Relaxed structures: Fm-3m Rb2PbCl6(110) on F-43m GaAs(110)

1 cell of Rb2PbCl6(110) on 3 of GaAs(110), with [1-10] along [1-1-2]; the film is strained by −3.5% and −3.5% in the plane and +3.4% along its normal. The learned potential PET-MAD placed the film on the substrate, for up to three pairs of terminations. DFT then relaxed up to 6 Å on each side of the interface, with the rest of the substrate held and the rest of the film rigid, and the same atoms of each slab alone.

The interface (36 As, 42 Cl, 36 Ga, 7 Pb and 14 Rb atoms), relaxed in r2SCAN+rVV10:
135
Lattice="3.9949 5.6497 0 -7.9899 5.6497 0 0 0 64" pbc="T T F"
As -0.008 1.229 6.846
As -4.003 6.878 6.846
As -0.008 6.878 6.846
Ga -2.005 2.421 7.515
Ga -6 8.071 7.515
Ga -2.005 8.071 7.515
Ga -0.001 0.015 8.999
Ga -3.996 5.665 8.999
Ga -0.001 5.665 8.999
As -5.995 4.246 9.099
As -2 4.246 9.099
As 1.995 4.246 9.099
As -0.001 1.387 11.065
Ga -1.998 2.811 11.096
As -3.996 7.037 11.065
As -0.001 7.037 11.065
Ga -5.993 8.46 11.096
Ga -1.998 8.46 11.096
Ga 0 0 13.078
As -5.992 4.237 13.078
As -1.998 4.237 13.078
As 1.998 4.237 13.078
Ga -3.995 5.65 13.078
Ga 0 5.65 13.078
As 0 1.412 15.075
Ga -1.998 2.825 15.075
Ga 1.998 2.825 15.075
As -3.995 7.062 15.075
As 0 7.062 15.075
Ga -1.998 8.475 15.075
Ga 0 0 17.073
As -5.992 4.237 17.073
As -1.998 4.237 17.073
As 1.998 4.237 17.073
Ga -3.995 5.65 17.073
Ga 0 5.65 17.073
As 0 1.412 19.07
Ga -1.998 2.825 19.07
Ga 1.998 2.825 19.07
As -3.995 7.062 19.07
As 0 7.062 19.07
Ga -1.998 8.475 19.07
Ga 0 0 21.068
As -5.992 4.237 21.068
As -1.998 4.237 21.068
As 1.998 4.237 21.068
Ga -3.995 5.65 21.068
Ga 0 5.65 21.068
As 0 1.412 23.065
Ga -1.998 2.825 23.065
Ga 1.998 2.825 23.065
As -3.995 7.062 23.065
As 0 7.062 23.065
Ga -1.998 8.475 23.065
As -2.008 4.279 24.991
As 2.002 4.213 25.103
Ga -4.034 5.663 25.077
Ga 0.018 5.656 25.073
As -2.003 9.849 25.1
Ga -3.984 11.286 25.05
Ga -2.005 2.787 26.884
As 0.02 1.429 27.042
As -3.991 7.039 27.106
As -0.017 7.084 27.072
Ga 2.021 2.872 27.191
Ga -2.019 8.515 27.191
Ga -4.036 10.928 28.666
As -1.99 4.338 28.753
Ga -4.211 5.533 29.045
Ga 0.168 5.555 28.974
As -2.079 9.687 29.34
As 2.009 4.047 29.362
Cl -1.61 2.658 30.192
Cl -0.302 6.498 31.039
Cl -4.104 6.67 30.993
Pb -2.082 4.388 32.743
Rb -2.182 8.549 33.073
Cl 0.028 2.902 33.175
Rb 1.881 5.747 33.413
Cl -3.318 2.991 34.627
Cl -1.293 5.872 34.759
Cl -6.946 5.661 34.895
Cl -4.986 8.419 34.925
Rb -0.204 2.982 36.597
Cl 1.912 5.725 36.678
Rb -3.983 5.638 36.84
Cl -1.973 8.476 36.847
Pb -4.01 9.908 36.755
Cl -3.077 2.86 38.624
Cl -7.039 5.727 38.559
Cl -1.041 5.722 38.623
Cl -5.073 8.513 38.56
Cl -0.014 2.841 40.448
Pb -2.063 4.295 40.445
Cl -4.108 5.754 40.442
Rb -2.086 8.551 40.448
Rb 1.958 5.692 40.45
Cl -3.076 2.863 42.268
Cl -7.034 5.722 42.33
Cl -1.047 5.727 42.266
Cl -5.075 8.51 42.331
Cl 1.884 5.754 44.149
Rb -0.088 2.902 44.155
Rb -4.035 5.692 44.157
Cl -2.011 8.491 44.155
Pb -4.06 9.944 44.152
Cl -3.077 2.86 46.039
Cl -7.039 5.727 45.973
Cl -1.041 5.722 46.037
Cl -5.073 8.513 45.975
Cl -0.014 2.841 47.862
Pb -2.063 4.295 47.859
Rb 1.958 5.692 47.864
Cl -4.108 5.754 47.856
Rb -2.086 8.551 47.862
Cl -3.076 2.863 49.682
Cl -7.034 5.722 49.744
Cl -1.047 5.727 49.68
Cl -5.075 8.51 49.746
Rb -0.111 2.917 51.579
Rb -4.01 5.672 51.581
Cl 1.874 5.756 51.565
Cl -2.002 8.485 51.571
Pb -4.059 9.944 51.559
Cl -7.045 5.722 53.398
Cl -5.07 8.519 53.4
Cl -3.044 2.893 53.487
Cl -1.066 5.681 53.482
Rb 1.852 5.767 55.092
Rb -1.976 8.47 55.075
Cl 0.018 2.824 55.322
Cl -4.136 5.762 55.302
Pb -2.06 4.293 55.405
Cl -3.119 2.799 57.086
Cl -1.008 5.802 57.077

The strained slab of Fm-3m Rb2PbCl6(110) alone (42 Cl, 7 Pb and 14 Rb atoms), relaxed in r2SCAN+rVV10:
63
Lattice="3.9949 5.6497 0 -7.9899 5.6497 0 0 0 40.32" pbc="T T F"
Cl -3.136 2.785 7.246
Cl -0.997 5.812 7.247
Pb -2.065 4.297 8.908
Cl 0.009 2.83 9.016
Cl -4.139 5.763 9.023
Rb 1.844 5.771 9.23
Rb -1.979 8.473 9.237
Cl -3.052 2.899 10.837
Cl -1.075 5.692 10.837
Cl -7.043 5.73 10.929
Cl -5.078 8.513 10.93
Rb -0.126 2.927 12.717
Rb -4.003 5.668 12.719
Cl 1.871 5.754 12.748
Cl -2.006 8.49 12.75
Pb -4.063 9.947 12.753
Cl -3.081 2.864 14.63
Cl -7.043 5.73 14.565
Cl -1.045 5.725 14.629
Cl -5.077 8.516 14.567
Cl -4.112 5.758 16.448
Cl -0.018 2.845 16.454
Pb -2.067 4.298 16.451
Rb 1.954 5.696 16.456
Rb -2.09 8.555 16.454
Cl -3.079 2.867 18.274
Cl -7.038 5.725 18.336
Cl -1.051 5.73 18.272
Cl -5.079 8.513 18.338
Rb -0.092 2.905 20.161
Rb -4.039 5.696 20.163
Cl 1.88 5.758 20.155
Cl -2.015 8.494 20.161
Pb -4.064 9.948 20.158
Cl -3.081 2.864 22.045
Cl -7.043 5.73 21.979
Cl -1.045 5.725 22.043
Cl -5.077 8.516 21.981
Cl -0.018 2.845 23.868
Pb -2.067 4.298 23.865
Rb 1.954 5.696 23.871
Cl -4.112 5.758 23.862
Rb -2.09 8.555 23.868
Cl -3.079 2.867 25.688
Cl -1.051 5.73 25.686
Cl -7.038 5.725 25.75
Cl -5.079 8.513 25.752
Rb -0.115 2.92 27.586
Rb -4.014 5.676 27.587
Cl 1.87 5.759 27.571
Cl -2.006 8.489 27.578
Pb -4.063 9.948 27.565
Cl -7.049 5.725 29.404
Cl -5.074 8.522 29.406
Cl -3.048 2.897 29.493
Cl -1.07 5.684 29.488
Rb 1.848 5.771 31.098
Rb -1.98 8.473 31.081
Cl 0.014 2.827 31.328
Cl -4.14 5.766 31.308
Pb -2.064 4.296 31.411
Cl -3.123 2.802 33.092
Cl -1.012 5.805 33.083
